Relaxed structures from a DFT study of interstitial H in amorphous Ga-Zn oxide (Ga:Zn = 5:1)

They can include metastable forms and reference structures, such as a clean host or a free molecule. Learned potentials proposed many of the starting structures, and made any amorphous part.

A periodic cell (Ga60HO102Zn12, charge +1), relaxed in r2SCAN:
175
Lattice="12.78 0 0 0 12.78 0 0 0 12.78" pbc="T T T"
Zn 9.434 3.887 0.177
O 12.124 5.358 0.226
Ga 0.992 6.145 0.33
Ga 9.957 8.687 0.287
O 6.808 5.214 0.444
O 1.801 4.488 0.527
O 10.759 10.389 0.63
O 4.972 2.193 0.717
Ga 7.17 9.252 0.671
O 8.24 2.398 0.796
O 10.968 2.7 0.877
Ga 0.062 3.457 0.912
O 8.36 7.828 0.864
O 0.666 9.516 0.927
O 2.254 12.587 0.933
Zn 4.892 4.296 1.27
Ga 8.064 12.353 1.361
Ga 0.547 0.165 1.456
Zn 4.036 0.533 1.497
O 9.586 5.296 1.511
Ga 7.992 6.154 1.463
Ga 6.586 2.199 1.594
Ga 4.561 7.53 1.56
O 11.012 8.207 1.809
O 7.792 10.602 1.847
O 1.312 6.778 2.028
O 6.093 8.403 2.094
O 9.538 0.256 2.207
O 0.764 1.936 2.173
Ga 9.697 2.132 2.229
O 4.33 5.894 2.232
O 3.351 8.84 2.179
Ga 11.731 9.956 2.249
O 6.73 0.499 2.261
Zn 10.887 6.395 2.316
Ga 1.518 8.619 2.255
O 12.381 11.875 2.622
O 12.668 4.38 2.652
O 6.011 3.49 2.764
O 4.522 11.943 2.926
O 3.798 1.78 3.23
Ga 1.442 5.346 3.206
O 7.309 6.194 3.186
O 8.73 3.317 3.403
O 0.312 9.208 3.491
Ga 8.567 10.408 3.498
O 10.365 10.619 3.51
Ga 10.854 12.498 3.54
O 11.009 1.716 3.626
Ga 2.046 1.942 3.593
Ga 6.753 7.918 3.818
Ga 12.276 2.988 3.869
O 2.813 4.312 3.861
Ga 7.127 4.497 3.884
Ga 5.969 12.694 3.91
Ga 3.898 9.092 3.963
O 8.447 8.688 4.122
Zn 4.246 5.759 4.2
O 10.733 6.586 4.3
Ga 3.307 12.03 4.297
Ga 4.846 2.773 4.402
O 7.49 11.654 4.447
O 1.776 0.263 4.467
O 3.294 7.445 4.549
O 5.577 9.398 4.576
O 2.706 10.315 4.646
O 6.376 1.631 4.746
O 1.004 2.758 4.889
Ga 9.506 3.662 5.02
O 5.507 4.455 4.994
O 0.905 5.679 4.964
Ga 9.877 7.998 5.118
Ga 0.957 9.81 5.089
O 11.284 3.953 5.212
Ga 11.921 5.678 5.342
O 10.423 12.465 5.411
O 8.145 4.802 5.511
O 6.263 7.231 5.511
O 4.627 12.6 5.467
Ga 2.121 4.165 5.715
O 0.136 11.204 5.878
O 3.681 2.613 6.003
O 11.231 8.905 5.989
Ga 0.867 0.074 6.128
O 9.138 2.263 6.154
O 1.17 8.326 6.214
Ga 7.589 11.377 6.238
Ga 7.33 1.825 6.295
Ga 2.722 7.239 6.344
Ga 5.621 8.862 6.424
Zn 10.974 10.831 6.417
O 3.309 5.487 6.459
Ga 7.453 6.207 6.485
Ga 10.511 1.076 6.553
O 8.914 7.386 6.628
O 8.957 10.288 6.661
Ga 3.963 0.935 6.806
O 12.357 1.322 6.825
Zn 4.969 4.395 6.987
O 6.086 10.665 7.004
O 11.865 6.242 7.1
Ga 12.398 8.022 7.139
O 3.943 8.477 7.102
O 7.6 0.181 7.224
O 2.295 0.122 7.286
O 6.209 2.689 7.369
O 1.322 4.044 7.421
Ga 8.485 8.851 7.708
H 8.424 0.315 7.79
O 6.311 5.7 7.849
Ga 0.077 2.734 7.958
O 6.713 8.404 7.995
O 9.843 0.853 8.309
O 11.697 11.372 8.298
O 4.57 0.209 8.432
O 11.225 3.551 8.42
Ga 11.187 5.381 8.582
O 1.794 10.319 8.62
Ga 5.64 11.46 8.609
O 1.989 7.469 8.658
Ga 3.177 8.97 8.746
O 12.109 8.567 8.841
Ga 2.594 3.738 8.859
O 4.42 3.762 8.87
Ga 2.813 11.964 8.903
Ga 5.92 7.087 9.016
O 1.436 2.291 9.117
O 9.648 6.303 9.062
Ga 6.189 3.005 9.167
Ga 0.061 10.239 9.164
Zn 9.657 2.637 9.306
O 7.985 3.72 9.342
O 9.131 9.321 9.325
O 4.171 10.576 9.313
Ga 10.991 12.653 9.375
O 4.515 7.972 9.85
Zn 10.483 8.07 9.81
O 12.243 5.887 10.035
Ga 1.248 6.503 9.973
O 6.943 11.389 9.989
Ga 8.398 5.348 10.06
O 12.143 0.983 10.225
O 2.152 4.916 10.258
O 6.827 6.32 10.486
Ga 8.608 10.6 10.547
O 2.02 12.55 10.465
O 6.32 1.943 10.638
O 10.148 11.684 10.743
Ga 1.254 1.457 10.758
O 12.723 10.279 11.049
O 9.748 2.01 11.149
O 2.883 2.305 11.341
O 9.629 4.959 11.388
Ga 4.479 8.925 11.457
Zn 7.944 1.586 11.638
Zn 4.675 1.686 11.605
Ga 11.144 5.968 11.605
O 1.273 7.328 11.71
O 10.781 7.757 11.671
O 2.86 9.766 11.695
Ga 6.142 11.683 11.699
Ga 2.783 4.048 11.798
Ga 11.393 1.652 11.922
Ga 5.734 5.911 11.941
O 0.243 2.572 12.026
Ga 1.136 9.202 11.999
Ga 11.461 11.304 12.046
O 4.482 4.607 12.097
O 8.51 9.687 12.09
Zn 2.832 11.747 12.058
O 4.626 12.539 12.11
O 5.814 9.927 12.281
O 7.643 12.537 12.374
O 4.762 7.416 12.511
O 12.098 0.087 12.774

A periodic cell (Ga60HO102Zn12, charge +1), relaxed in HSE06:
175
Lattice="12.78 0 0 0 12.78 0 0 0 12.78" pbc="T T T"
Zn 9.443 3.905 0.203
O 12.125 5.343 0.205
Ga 0.981 6.138 0.332
Ga 9.956 8.692 0.281
O 6.801 5.233 0.443
O 1.793 4.487 0.509
O 10.776 10.381 0.612
O 4.984 2.189 0.723
Ga 7.172 9.264 0.676
O 8.238 2.403 0.795
O 10.963 2.7 0.872
Ga 0.061 3.453 0.901
O 8.357 7.841 0.867
O 0.673 9.504 0.923
O 2.25 12.591 0.929
Zn 4.902 4.299 1.269
Ga 0.543 0.165 1.446
Ga 8.062 12.357 1.364
Zn 4.022 0.552 1.506
O 9.57 5.321 1.522
Ga 7.975 6.171 1.463
Ga 6.592 2.197 1.604
Ga 4.569 7.532 1.558
O 11.006 8.222 1.806
O 7.793 10.609 1.851
O 1.305 6.77 2.027
O 6.094 8.408 2.1
O 9.535 0.26 2.204
O 0.763 1.924 2.174
Ga 9.696 2.129 2.224
O 4.338 5.9 2.226
O 3.347 8.821 2.189
Ga 11.731 9.963 2.242
O 6.742 0.503 2.273
Zn 10.837 6.433 2.349
Ga 1.514 8.609 2.251
O 12.675 4.363 2.637
O 12.377 11.877 2.612
O 6.017 3.488 2.765
O 4.519 11.967 2.932
O 3.783 1.803 3.235
Ga 1.421 5.34 3.205
O 7.299 6.2 3.185
O 8.727 3.315 3.393
O 0.32 9.218 3.484
Ga 8.567 10.41 3.499
O 10.36 10.629 3.493
Ga 10.855 12.501 3.53
O 11.01 1.717 3.613
Ga 2.034 1.928 3.599
Ga 6.755 7.926 3.822
Ga 12.271 2.988 3.859
O 2.8 4.335 3.87
Ga 7.118 4.503 3.88
Ga 5.971 12.694 3.913
Ga 3.894 9.085 3.965
O 8.447 8.695 4.13
Zn 4.235 5.751 4.187
O 10.72 6.6 4.322
Ga 3.31 12.025 4.304
Ga 4.842 2.764 4.418
O 1.784 0.261 4.486
O 7.484 11.644 4.452
O 3.303 7.444 4.559
O 5.568 9.389 4.581
O 2.707 10.312 4.637
O 6.369 1.624 4.754
O 1 2.768 4.875
Ga 9.493 3.654 5.009
O 5.5 4.451 4.989
O 0.879 5.672 4.956
Ga 9.864 8.006 5.143
Ga 0.963 9.803 5.087
O 11.266 3.958 5.187
Ga 11.902 5.674 5.347
O 10.447 12.466 5.404
O 8.141 4.804 5.499
O 6.275 7.242 5.514
O 4.626 12.593 5.468
Ga 2.105 4.182 5.707
O 0.153 11.192 5.887
O 3.693 2.599 6.01
O 11.227 8.903 5.995
Ga 0.87 0.062 6.141
O 9.14 2.254 6.138
O 1.17 8.318 6.214
Ga 7.588 11.372 6.241
Ga 7.333 1.821 6.295
Ga 2.73 7.243 6.343
Ga 5.617 8.86 6.427
Zn 10.983 10.831 6.422
Ga 10.517 1.074 6.546
O 3.29 5.49 6.468
Ga 7.448 6.204 6.482
O 8.903 7.385 6.644
O 8.952 10.281 6.664
Ga 3.958 0.92 6.805
O 12.362 1.322 6.82
Zn 4.962 4.392 6.985
O 6.095 10.658 7.015
O 11.86 6.242 7.1
Ga 12.397 8.02 7.136
O 3.941 8.477 7.107
O 7.619 0.179 7.213
O 2.295 0.12 7.296
O 6.235 2.698 7.373
O 1.329 4.025 7.414
Ga 8.472 8.854 7.715
H 8.436 0.315 7.777
O 6.303 5.709 7.842
Ga 0.08 2.73 7.954
O 6.707 8.401 7.994
O 9.854 0.851 8.297
O 11.706 11.376 8.302
O 4.572 0.193 8.422
O 11.238 3.555 8.421
Ga 11.199 5.38 8.587
O 1.799 10.322 8.63
Ga 5.638 11.45 8.615
O 1.988 7.485 8.683
O 12.102 8.577 8.829
Ga 3.178 8.972 8.751
Ga 2.595 3.735 8.855
O 4.419 3.747 8.86
Ga 2.817 11.961 8.907
Ga 5.924 7.087 9.017
O 1.427 2.303 9.123
O 9.661 6.289 9.076
Ga 6.196 3.009 9.164
Ga 0.066 10.238 9.162
Zn 9.663 2.637 9.304
O 7.992 3.725 9.343
O 9.118 9.311 9.33
O 4.169 10.572 9.313
Ga 10.992 12.655 9.372
Zn 10.483 8.069 9.806
O 4.526 7.977 9.853
O 12.249 5.894 10.035
Ga 1.255 6.503 9.985
O 6.944 11.384 9.992
Ga 8.404 5.343 10.067
O 12.15 0.967 10.23
O 2.161 4.919 10.249
O 6.825 6.305 10.481
Ga 8.61 10.595 10.547
O 2.034 12.558 10.464
O 6.325 1.96 10.638
O 10.154 11.671 10.729
Ga 1.262 1.458 10.755
O 12.734 10.274 11.046
O 9.757 1.986 11.135
O 2.888 2.314 11.331
O 9.629 4.955 11.395
Ga 4.484 8.926 11.459
Zn 7.949 1.587 11.641
Zn 4.682 1.687 11.609
Ga 11.142 5.965 11.598
O 1.269 7.324 11.72
O 10.763 7.747 11.67
O 2.866 9.761 11.701
Ga 6.149 11.681 11.701
Ga 2.786 4.051 11.791
Ga 11.395 1.643 11.917
Ga 5.729 5.916 11.937
O 0.246 2.55 12.034
Ga 1.144 9.198 11.999
Ga 11.467 11.302 12.032
O 4.477 4.62 12.1
O 8.511 9.697 12.096
Zn 2.845 11.75 12.057
O 4.636 12.538 12.095
O 5.821 9.927 12.278
O 7.639 12.54 12.382
O 4.772 7.423 12.513
O 12.089 0.081 12.773

A periodic cell (Ga60HO102Zn12, net moment 1 μB), relaxed in r2SCAN:
175
Lattice="12.78 0 0 0 12.78 0 0 0 12.78" pbc="T T T"
O 12.107 0.1 0.04
Zn 9.477 3.881 0.161
O 12.066 5.472 0.264
Ga 0.966 6.171 0.324
Ga 9.957 8.716 0.253
O 6.783 5.213 0.447
O 1.757 4.506 0.512
O 10.791 10.4 0.628
O 4.987 2.214 0.73
Ga 7.185 9.264 0.67
O 8.254 2.405 0.804
O 8.361 7.807 0.788
O 10.986 2.702 0.899
Ga 0.087 3.417 0.946
O 0.694 9.512 0.921
O 2.268 12.568 0.951
Zn 4.903 4.294 1.278
Ga 7.992 6.15 1.446
Ga 8.06 12.353 1.37
Ga 0.565 0.152 1.484
Zn 4.058 0.533 1.506
O 9.562 5.26 1.537
Ga 6.605 2.202 1.606
Ga 4.57 7.525 1.555
O 10.999 8.205 1.776
O 7.79 10.604 1.865
O 1.306 6.781 2.031
O 6.114 8.386 2.062
O 9.542 0.253 2.211
O 0.796 1.935 2.158
Ga 9.698 2.133 2.239
O 4.33 5.894 2.235
Zn 10.911 6.371 2.249
O 3.36 8.825 2.189
O 6.735 0.505 2.279
Ga 1.525 8.618 2.26
Ga 11.721 9.947 2.252
O 12.391 11.866 2.646
O 12.652 4.367 2.66
O 6.026 3.487 2.776
O 4.535 11.956 2.937
O 3.801 1.798 3.233
Ga 1.41 5.359 3.219
O 7.311 6.189 3.17
O 8.725 3.284 3.426
O 0.304 9.198 3.486
Ga 8.559 10.416 3.522
O 10.364 10.612 3.513
Ga 10.856 12.495 3.549
O 11.021 1.707 3.623
Ga 2.052 1.967 3.6
Ga 6.755 7.908 3.8
Ga 12.244 3.005 3.915
O 2.785 4.324 3.853
Ga 7.139 4.5 3.894
Ga 5.978 12.697 3.943
Ga 3.887 9.065 3.985
O 8.452 8.677 4.09
Zn 4.234 5.761 4.205
O 10.761 6.6 4.254
Ga 3.299 12.03 4.289
Ga 4.876 2.768 4.408
O 1.77 0.273 4.457
O 5.58 9.372 4.536
O 7.503 11.656 4.465
O 3.264 7.431 4.574
O 2.693 10.312 4.619
O 6.362 1.615 4.79
O 0.991 2.761 4.896
O 5.5 4.466 4.988
O 0.863 5.66 4.973
Ga 9.445 3.571 5.08
Ga 9.88 7.986 5.085
Ga 0.953 9.806 5.085
O 11.226 3.942 5.243
Ga 11.875 5.669 5.348
O 10.431 12.453 5.419
O 8.149 4.804 5.511
O 6.249 7.208 5.486
O 4.59 12.59 5.482
Ga 2.114 4.173 5.713
O 0.14 11.198 5.884
O 3.666 2.639 5.985
O 11.265 8.883 5.965
Ga 0.855 0.082 6.119
O 9.063 2.168 6.186
O 1.19 8.335 6.221
Ga 7.616 11.409 6.279
Ga 7.259 1.653 6.428
Ga 2.739 7.241 6.404
Ga 5.66 8.853 6.406
Zn 10.977 10.819 6.417
O 3.303 5.481 6.471
Ga 7.432 6.201 6.486
Ga 10.462 1.025 6.614
O 8.898 7.369 6.567
O 8.988 10.273 6.63
Ga 3.923 0.965 6.781
O 12.341 1.318 6.81
Zn 4.97 4.388 6.989
O 6.116 10.587 6.977
O 11.87 6.244 7.107
Ga 12.433 8.015 7.149
O 3.981 8.483 7.086
O 2.277 0.141 7.283
O 7.289 0.066 7.335
O 6.233 2.766 7.376
O 1.311 4.042 7.414
Ga 8.525 8.852 7.709
Ga 0.06 2.731 7.939
O 6.297 5.689 7.856
O 6.772 8.331 7.95
H 10.401 8.396 7.884
O 11.707 11.325 8.32
O 4.557 0.338 8.423
O 9.938 0.898 8.371
O 11.229 3.561 8.434
Ga 5.784 11.679 8.465
Ga 11.193 5.383 8.596
O 2.086 7.48 8.637
O 1.864 10.35 8.628
Ga 3.277 9.051 8.727
Ga 2.577 3.748 8.855
O 4.4 3.761 8.886
O 12.273 8.537 8.9
Ga 2.898 12.008 8.895
Ga 5.944 7.094 9.014
O 1.408 2.31 9.126
O 9.646 6.294 9.063
Ga 6.178 3.003 9.175
Ga 0.141 10.265 9.176
O 4.282 10.683 9.2
Zn 9.637 2.616 9.302
O 7.984 3.716 9.391
O 9.011 9.34 9.403
Ga 11.023 12.639 9.384
Zn 10.482 8.144 9.725
O 4.567 8.036 9.84
Ga 1.267 6.548 9.943
O 12.261 5.911 10.033
O 6.944 11.46 9.999
Ga 8.401 5.35 10.077
O 2.141 4.94 10.247
O 12.182 0.922 10.292
O 6.822 6.319 10.493
O 2.066 12.571 10.453
Ga 8.587 10.687 10.582
O 6.312 1.956 10.658
Ga 1.258 1.458 10.758
O 10.172 11.701 10.766
O 12.774 10.32 11.057
O 9.764 2.066 11.187
O 2.87 2.319 11.361
O 9.63 5.023 11.418
Ga 4.511 8.943 11.465
Zn 7.952 1.6 11.64
Zn 4.668 1.716 11.623
Ga 11.143 6.044 11.584
O 10.774 7.836 11.594
O 1.294 7.347 11.698
O 2.892 9.793 11.657
Ga 6.127 11.714 11.679
Ga 2.756 4.069 11.79
Ga 11.404 1.653 11.942
Ga 5.72 5.91 11.937
O 0.239 2.596 12.03
Ga 1.175 9.219 11.995
O 4.454 4.621 12.105
O 8.521 9.763 12.129
Ga 11.494 11.326 12.053
Zn 2.84 11.771 12.055
O 4.628 12.568 12.154
O 5.826 9.953 12.287
O 7.638 12.556 12.384
O 4.748 7.42 12.502

A periodic cell (Ga60HO102Zn12, net moment 1 μB), relaxed in HSE06:
175
Lattice="12.78 0 0 0 12.78 0 0 0 12.78" pbc="T T T"
O 12.089 0.09 0.043
Zn 9.481 3.896 0.181
O 12.088 5.425 0.239
Ga 0.967 6.157 0.331
Ga 9.959 8.714 0.263
O 6.784 5.233 0.442
O 1.765 4.499 0.503
O 10.803 10.389 0.618
O 4.995 2.209 0.732
Ga 7.187 9.273 0.674
O 8.251 2.41 0.803
O 8.361 7.825 0.811
O 10.979 2.703 0.895
Ga 0.081 3.422 0.935
O 0.698 9.502 0.923
O 2.259 12.575 0.945
Zn 4.914 4.298 1.272
Ga 7.979 6.167 1.447
Ga 8.058 12.355 1.376
Ga 0.556 0.154 1.474
Zn 4.043 0.549 1.51
O 9.556 5.292 1.534
Ga 4.576 7.529 1.55
Ga 6.607 2.199 1.612
O 10.999 8.22 1.791
O 7.797 10.608 1.867
O 1.296 6.772 2.035
O 6.112 8.392 2.069
O 9.538 0.256 2.212
O 0.789 1.926 2.159
Ga 9.697 2.13 2.234
O 4.34 5.9 2.223
O 3.353 8.81 2.192
O 6.743 0.508 2.287
Zn 10.864 6.408 2.299
Ga 1.519 8.606 2.259
Ga 11.722 9.958 2.253
O 12.385 11.87 2.639
O 12.655 4.355 2.653
O 6.029 3.484 2.774
O 4.53 11.977 2.942
O 3.783 1.816 3.237
Ga 1.391 5.351 3.223
O 7.302 6.192 3.17
O 8.726 3.287 3.413
O 0.315 9.209 3.488
Ga 8.559 10.416 3.526
O 10.36 10.623 3.506
Ga 10.855 12.499 3.544
O 11.02 1.709 3.613
Ga 2.034 1.95 3.602
Ga 6.756 7.914 3.804
Ga 12.239 3.005 3.908
O 2.775 4.344 3.861
Ga 7.129 4.501 3.888
Ga 5.979 12.699 3.942
Ga 3.89 9.065 3.975
O 8.453 8.678 4.098
Zn 4.226 5.752 4.185
O 10.751 6.61 4.288
Ga 3.301 12.032 4.295
Ga 4.868 2.759 4.42
O 1.772 0.268 4.475
O 5.575 9.364 4.542
O 7.491 11.647 4.464
O 3.278 7.434 4.569
O 2.703 10.312 4.613
O 6.354 1.611 4.794
O 0.987 2.77 4.881
O 5.492 4.459 4.98
O 0.844 5.654 4.972
Ga 9.431 3.565 5.069
Ga 9.857 7.98 5.117
Ga 0.97 9.806 5.084
O 11.21 3.944 5.224
Ga 11.864 5.661 5.362
O 10.458 12.457 5.418
O 8.138 4.799 5.499
O 6.253 7.216 5.486
O 4.587 12.591 5.481
Ga 2.109 4.18 5.709
O 0.153 11.184 5.894
O 3.672 2.627 5.992
O 11.251 8.868 6.002
Ga 0.853 0.07 6.134
O 9.063 2.157 6.167
O 1.196 8.327 6.215
Ga 7.596 11.402 6.276
Ga 7.259 1.648 6.428
Ga 2.753 7.244 6.383
Ga 5.652 8.849 6.41
Zn 10.977 10.824 6.428
O 3.289 5.484 6.474
Ga 7.42 6.191 6.479
Ga 10.469 1.03 6.608
O 8.882 7.353 6.584
O 8.967 10.266 6.614
Ga 3.918 0.952 6.784
O 12.348 1.323 6.806
Zn 4.963 4.383 6.988
O 6.104 10.583 6.983
O 11.877 6.243 7.114
O 3.977 8.476 7.093
Ga 12.461 8.002 7.166
O 2.275 0.136 7.291
O 7.292 0.061 7.323
O 6.256 2.773 7.378
O 1.324 4.022 7.41
H 10.441 8.605 7.671
Ga 8.521 8.848 7.708
O 6.285 5.701 7.849
Ga 0.063 2.732 7.936
O 6.767 8.339 7.953
O 11.715 11.339 8.323
O 4.554 0.314 8.416
O 9.955 0.909 8.364
O 11.243 3.574 8.434
Ga 5.773 11.659 8.475
Ga 11.204 5.392 8.607
O 1.857 10.348 8.639
O 2.064 7.497 8.664
Ga 3.266 9.044 8.73
Ga 2.58 3.739 8.859
O 4.4 3.745 8.874
O 12.236 8.554 8.887
Ga 2.894 11.998 8.899
Ga 5.947 7.1 9.014
O 1.395 2.32 9.135
O 9.666 6.306 9.078
Ga 6.191 3.013 9.17
Ga 0.132 10.26 9.178
O 4.27 10.671 9.202
Zn 9.648 2.626 9.305
O 7.994 3.734 9.384
O 9.034 9.33 9.387
Ga 11.019 12.643 9.387
O 4.57 8.036 9.842
Zn 10.488 8.138 9.755
O 12.27 5.917 10.04
Ga 1.277 6.543 9.965
O 6.946 11.443 10.001
Ga 8.414 5.36 10.077
O 2.154 4.939 10.245
O 12.187 0.903 10.303
O 6.824 6.314 10.486
O 2.077 12.577 10.455
Ga 8.591 10.661 10.57
O 6.323 1.976 10.655
Ga 1.264 1.457 10.758
O 10.172 11.684 10.754
O 12.776 10.31 11.06
O 9.773 2.043 11.177
O 2.88 2.327 11.344
O 9.635 5.012 11.415
Ga 4.512 8.943 11.463
Zn 7.959 1.596 11.644
Zn 4.678 1.712 11.621
Ga 11.149 6.027 11.59
O 10.773 7.811 11.627
O 1.293 7.34 11.716
O 2.893 9.784 11.67
Ga 6.138 11.707 11.682
Ga 2.767 4.068 11.787
Ga 11.407 1.643 11.941
Ga 5.722 5.916 11.931
O 0.246 2.569 12.042
Ga 1.177 9.214 12
Ga 11.492 11.32 12.043
O 4.459 4.631 12.102
O 8.522 9.755 12.126
Zn 2.853 11.771 12.056
O 4.64 12.563 12.138
O 5.831 9.949 12.284
O 7.633 12.556 12.395
O 4.761 7.426 12.501

A periodic cell (Ga60HO102Zn12, charge -1), relaxed in r2SCAN:
175
Lattice="12.78 0 0 0 12.78 0 0 0 12.78" pbc="T T T"
O 12.099 0.124 0.071
O 12.08 5.393 0.112
Ga 0.932 6.204 0.266
Ga 9.984 8.714 0.273
O 1.758 4.553 0.483
O 6.745 5.218 0.458
O 10.822 10.403 0.621
O 4.978 2.268 0.737
O 8.224 2.462 0.741
Ga 7.203 9.277 0.655
O 8.377 7.819 0.793
O 10.963 2.757 0.861
Ga 0.03 3.528 0.871
O 0.719 9.51 0.885
O 2.249 12.599 0.972
Zn 4.874 4.31 1.284
Ga 8.048 12.398 1.335
O 9.585 5.298 1.357
Ga 7.983 6.15 1.412
Ga 0.554 0.205 1.508
Zn 4.084 0.5 1.522
Ga 6.607 2.252 1.597
Ga 4.63 7.551 1.605
O 10.994 8.23 1.827
O 7.817 10.637 1.819
O 1.281 6.803 1.984
O 6.174 8.402 2.1
O 9.521 0.309 2.174
O 6.708 0.535 2.249
O 0.772 1.977 2.197
Ga 9.678 2.197 2.179
Ga 1.543 8.636 2.237
O 4.343 5.912 2.256
Zn 10.803 6.404 2.301
O 3.38 8.806 2.264
Ga 11.724 9.981 2.27
O 12.63 4.413 2.615
O 12.387 11.901 2.658
O 6.033 3.512 2.801
O 4.541 11.931 2.949
O 3.825 1.797 3.217
Ga 1.393 5.381 3.185
O 7.343 6.192 3.153
O 8.734 3.337 3.381
O 0.337 9.243 3.469
Ga 8.561 10.419 3.481
O 10.357 10.667 3.489
Ga 10.835 12.549 3.525
O 10.998 1.74 3.578
Ga 2.078 1.969 3.6
Ga 12.275 2.996 3.836
O 2.768 4.336 3.827
Ga 7.137 4.543 3.941
Ga 6.827 7.864 3.887
Ga 5.977 12.71 3.929
O 8.509 8.694 4.082
Ga 3.887 9.005 4.078
Zn 4.212 5.736 4.22
O 10.724 6.62 4.278
Ga 3.306 11.995 4.304
Ga 4.894 2.78 4.397
O 7.492 11.65 4.428
O 1.805 0.28 4.476
O 5.6 9.236 4.595
O 3.28 7.381 4.671
O 2.712 10.286 4.676
O 6.371 1.616 4.789
O 0.994 2.765 4.873
O 0.849 5.665 4.944
Ga 9.468 3.563 5.045
O 5.5 4.478 5.012
Ga 9.915 8.053 5.136
Ga 0.946 9.792 5.11
O 11.25 3.931 5.187
Ga 11.861 5.664 5.337
O 10.456 12.486 5.405
O 8.204 4.816 5.497
O 4.612 12.567 5.479
Ga 2.093 4.185 5.694
O 6.586 7.206 5.662
O 3.674 2.625 5.945
O 11.338 8.956 5.927
O 0.181 11.225 5.896
Ga 0.863 0.121 6.135
O 9.069 2.153 6.14
O 1.203 8.321 6.235
Ga 7.628 11.396 6.238
Ga 7.276 1.656 6.421
Zn 11.011 10.863 6.408
O 3.298 5.433 6.519
Ga 2.748 7.212 6.525
Ga 5.79 8.749 6.479
Ga 10.475 1.045 6.619
O 9.025 10.298 6.59
Ga 3.928 0.967 6.744
O 9.098 7.478 6.716
O 12.341 1.356 6.816
Ga 7.755 6.089 6.791
Zn 5.02 4.409 7.034
O 6.165 10.541 6.969
O 11.814 6.263 7.08
Ga 12.406 8.021 7.129
O 4.081 8.422 7.145
O 7.291 0.05 7.305
O 2.296 0.162 7.295
O 6.304 2.785 7.408
O 1.278 4.048 7.385
Ga 8.589 8.935 7.761
Ga 12.756 2.816 7.949
O 6.243 5.724 7.904
O 6.871 8.388 8.137
O 8.949 5.282 8.242
O 11.76 11.414 8.299
O 4.613 0.371 8.378
O 9.927 0.927 8.376
O 11.163 3.623 8.432
Ga 5.833 11.682 8.433
Ga 10.855 5.506 8.506
O 2.125 7.449 8.589
O 1.925 10.369 8.628
Ga 3.325 9.069 8.736
Ga 2.529 3.727 8.814
O 12.314 8.631 8.84
O 4.339 3.589 8.855
Ga 2.943 12.037 8.895
O 1.328 2.33 9.119
H 10.127 6.974 9.14
Ga 5.923 7.123 9.051
Ga 0.188 10.331 9.129
Ga 5.983 2.653 9.199
O 4.325 10.723 9.187
Zn 9.628 2.666 9.308
O 9.3 9.572 9.302
Ga 11.011 12.664 9.387
O 7.715 3.335 9.839
Ga 1.192 6.519 9.845
Zn 10.659 8.336 9.846
Ga 8.152 5.109 9.901
O 12.206 5.869 9.91
O 4.553 8.069 9.888
O 6.965 11.434 9.982
O 2.141 4.953 10.191
O 12.18 0.9 10.329
O 6.79 6.285 10.499
O 2.111 12.602 10.454
O 6.121 1.498 10.615
Ga 8.62 10.719 10.58
Ga 1.235 1.471 10.746
O 10.178 11.773 10.805
O 12.778 10.35 11.024
O 9.581 5.082 11.137
O 9.769 2.135 11.214
O 2.829 2.344 11.357
Zn 7.881 1.67 11.534
Ga 11.129 6.035 11.459
Ga 4.523 8.979 11.509
O 1.259 7.349 11.613
Ga 6.126 11.79 11.64
Zn 4.556 1.653 11.706
O 10.904 7.846 11.682
O 2.885 9.804 11.657
Ga 2.733 4.104 11.752
Ga 5.694 5.925 11.945
Ga 1.159 9.21 11.948
Ga 11.398 1.659 11.953
O 0.232 2.603 12.026
O 4.428 4.643 12.092
O 8.556 9.717 12.078
Ga 11.515 11.355 12.056
Zn 2.805 11.766 12.087
O 5.86 9.993 12.273
O 4.606 12.513 12.296
O 7.66 12.583 12.345
O 4.768 7.454 12.542
Zn 9.472 3.899 12.734
